Relaxed structures: I-42d MgGeP2(110) on P-3m1 SnS2(0001)

2 cells of MgGeP2(110) on 7 of SnS2(0001), with [1-1-1] along [1-100]; the film is strained by −0.5% and −4.9% in the plane and +2.6% along its normal. The learned potential PET-MAD placed the film on the substrate, for up to three pairs of terminations. DFT then relaxed up to 6 Å on each side of the interface, with the rest of the substrate held and the rest of the film rigid, and the same atoms of each slab alone.

The interface (18 Ge, 18 Mg, 36 P, 56 S and 28 Sn atoms), relaxed in r2SCAN+rVV10:
156
Lattice="0 6.3461 0 -12.8238 -3.1731 0 0 0 53.76" pbc="T T F"
S -10.99 -2.113 6.652
S -12.822 1.06 6.652
S -9.158 1.06 6.652
S -5.494 1.06 6.652
S -1.83 1.06 6.652
S -7.326 4.233 6.652
S -3.662 4.233 6.652
Sn -12.822 -3.17 8.117
Sn -10.99 0.003 8.117
Sn -7.326 0.003 8.117
Sn -3.662 0.003 8.117
Sn -9.158 3.176 8.117
Sn -5.494 3.176 8.117
Sn -1.83 3.176 8.117
S -9.16 -1.055 9.58
S -5.496 -1.055 9.58
S -10.992 2.118 9.58
S -7.328 2.118 9.58
S -3.664 2.118 9.58
S 0 2.118 9.58
S -1.832 5.292 9.58
S -10.992 -2.115 12.577
S -9.16 1.058 12.577
S -5.496 1.058 12.577
S -1.832 1.058 12.577
S -7.328 4.231 12.577
S -3.664 4.231 12.577
S 0 4.231 12.577
Sn -10.992 0 14.041
Sn -7.328 0 14.041
Sn -3.664 0 14.041
Sn 0 0 14.041
Sn -9.16 3.173 14.041
Sn -5.496 3.173 14.041
Sn -1.832 3.173 14.041
S -9.16 -1.058 15.505
S -5.496 -1.058 15.505
S -10.992 2.115 15.505
S -7.328 2.115 15.505
S -3.664 2.115 15.505
S 0 2.115 15.505
S -1.832 5.288 15.505
S -10.992 -2.115 18.505
S -9.16 1.058 18.505
S -5.496 1.058 18.505
S -1.832 1.058 18.505
S -7.328 4.231 18.505
S -3.664 4.231 18.505
S 0 4.231 18.505
Sn -10.992 0 19.969
Sn -7.328 0 19.969
Sn -3.664 0 19.969
Sn 0 0 19.969
Sn -9.16 3.173 19.969
Sn -5.496 3.173 19.969
Sn -1.832 3.173 19.969
S -9.16 -1.058 21.433
S -5.496 -1.058 21.433
S -10.992 2.115 21.433
S -7.328 2.115 21.433
S -3.664 2.115 21.433
S 0 2.115 21.433
S -1.832 5.288 21.433
S -11.043 -2.232 24.428
S -9.205 1.079 24.435
S -5.522 1.084 24.355
S -7.363 4.202 24.368
S -3.617 4.225 24.379
S -1.802 1 24.47
S -12.783 1.082 24.512
Sn -10.975 -0.157 25.799
Sn -7.349 -0.032 25.791
Sn -3.712 -0.002 25.829
Sn -5.467 3.19 25.804
Sn -9.158 3.2 25.902
Sn -1.831 3.156 25.882
Sn -0.059 -0.003 26.062
S -5.546 -1.027 27.268
S -7.287 2.129 27.333
S -3.678 2.067 27.329
S -12.77 -0.972 27.428
S -9.152 -1.029 27.364
S -1.936 5.151 27.507
S -10.931 2.102 27.66
P -10.271 2.7 29.621
Mg -7.38 2.486 29.825
P -4.696 3.644 29.948
Mg -2.146 3.705 29.914
P -7.42 -0.128 30.135
P -1.097 1.307 30.058
Ge -11.632 -1.928 30.278
Ge -5.282 -0.707 30.626
Mg -11.436 1.631 31.92
P -10.648 -0.756 31.968
P -4.173 0.717 31.986
Ge -8.319 -0.892 32.111
Ge -1.85 0.578 32.121
P -1.172 4.733 32.13
Mg -5.188 2.991 32.321
P -7.716 3.236 32.261
P -7.61 0.062 34.094
P -1.167 1.585 34.092
Mg -11.493 -1.676 34.2
Mg -5.095 -0.125 34.217
Ge -8.342 2.223 34.228
Ge -1.823 3.777 34.174
P -10.647 2.308 34.304
P -4.147 3.917 34.376
P -7.408 3.114 36.159
P -0.996 4.701 36.159
Mg -8.302 -0.914 36.305
Mg -1.89 0.672 36.305
Ge -11.512 1.431 36.288
Ge -5.101 3.018 36.288
P -10.806 -0.737 36.43
P -4.394 0.85 36.43
P -10.805 2.434 38.247
P -4.393 4.021 38.247
Ge -11.514 -1.744 38.387
Ge -5.102 -0.157 38.387
Mg -8.301 2.263 38.373
Mg -1.889 3.85 38.373
P -7.409 -0.056 38.516
P -0.997 1.53 38.516
P -10.614 -0.852 40.329
P -4.202 0.734 40.329
Ge -8.306 -0.948 40.458
Ge -1.895 0.638 40.458
Mg -11.508 1.465 40.475
Mg -5.096 3.052 40.475
P -7.599 3.229 40.6
P -1.188 4.816 40.6
P -7.616 0.042 42.444
P -1.204 1.629 42.444
Mg -11.507 -1.706 42.53
Mg -5.095 -0.12 42.53
Ge -8.325 2.218 42.541
Ge -1.913 3.804 42.541
P -10.632 2.307 42.7
P -4.22 3.893 42.7
P -7.412 3.133 44.456
P -1 4.72 44.456
Ge -11.515 1.402 44.665
Ge -5.103 2.988 44.665
Mg -8.281 -0.888 44.754
P -10.791 -0.773 44.791
Mg -1.869 0.698 44.754
P -4.379 0.814 44.791
Ge -11.945 -2 46.331
Ge -5.533 -0.413 46.331
Mg -8.461 2.058 46.461
Mg -2.049 3.645 46.461
P -11.004 2.303 46.745
P -4.592 3.89 46.745
P -7.558 -0.173 47.125
P -1.146 1.413 47.125

The strained slab of I-42d MgGeP2(110) alone (18 Ge, 18 Mg and 36 P atoms), relaxed in r2SCAN+rVV10:
72
Lattice="0 6.3461 0 -12.8238 -3.1731 0 0 0 30.72" pbc="T T F"
P -10.891 2.256 6.601
P -4.479 3.842 6.602
P -7.492 -0.316 7.011
P -1.079 1.27 7.011
Mg -8.475 2.024 7.261
Mg -2.062 3.611 7.26
Ge -11.65 -2.212 7.406
Ge -5.238 -0.626 7.406
P -10.65 -0.845 8.944
P -4.238 0.74 8.944
Mg -11.495 1.508 9.018
Mg -5.083 3.094 9.018
Ge -8.324 -0.989 9.069
Ge -1.912 0.599 9.069
P -7.589 3.194 9.284
P -1.177 4.781 9.283
P -7.618 0.007 11.051
P -1.207 1.594 11.051
Mg -11.518 -1.707 11.192
Mg -5.105 -0.122 11.192
Ge -8.313 2.182 11.224
Ge -1.9 3.77 11.223
P -10.625 2.294 11.307
P -4.212 3.88 11.307
P -7.411 3.095 13.146
P -0.999 4.681 13.146
Mg -8.305 -0.934 13.293
Mg -1.893 0.653 13.293
Ge -11.515 1.412 13.276
Ge -5.104 2.999 13.276
P -10.809 -0.756 13.418
P -4.397 0.83 13.418
P -10.808 2.415 15.235
P -4.396 4.002 15.235
Ge -11.517 -1.763 15.375
Ge -5.105 -0.177 15.375
Mg -8.304 2.244 15.36
Mg -1.892 3.83 15.36
P -7.412 -0.075 15.503
P -1 1.511 15.503
P -10.617 -0.872 17.316
P -4.205 0.715 17.316
Ge -8.309 -0.968 17.446
Ge -1.898 0.619 17.446
Mg -11.511 1.446 17.463
Mg -5.099 3.033 17.463
P -7.603 3.21 17.588
P -1.191 4.797 17.588
P -7.619 0.023 19.431
P -1.207 1.61 19.431
Mg -11.51 -1.726 19.518
Mg -5.098 -0.139 19.518
Ge -8.328 2.199 19.529
Ge -1.916 3.785 19.529
P -10.635 2.288 19.688
P -4.223 3.874 19.688
P -7.415 3.114 21.443
P -1.003 4.7 21.443
Mg -8.284 -0.908 21.741
Mg -1.872 0.679 21.741
Ge -11.518 1.382 21.653
Ge -5.106 2.969 21.653
P -10.794 -0.792 21.778
P -4.382 0.795 21.778
Ge -11.948 -2.019 23.318
Ge -5.536 -0.433 23.318
Mg -8.464 2.039 23.449
Mg -2.052 3.625 23.449
P -11.007 2.284 23.733
P -4.595 3.871 23.733
P -7.561 -0.193 24.113
P -1.149 1.394 24.113
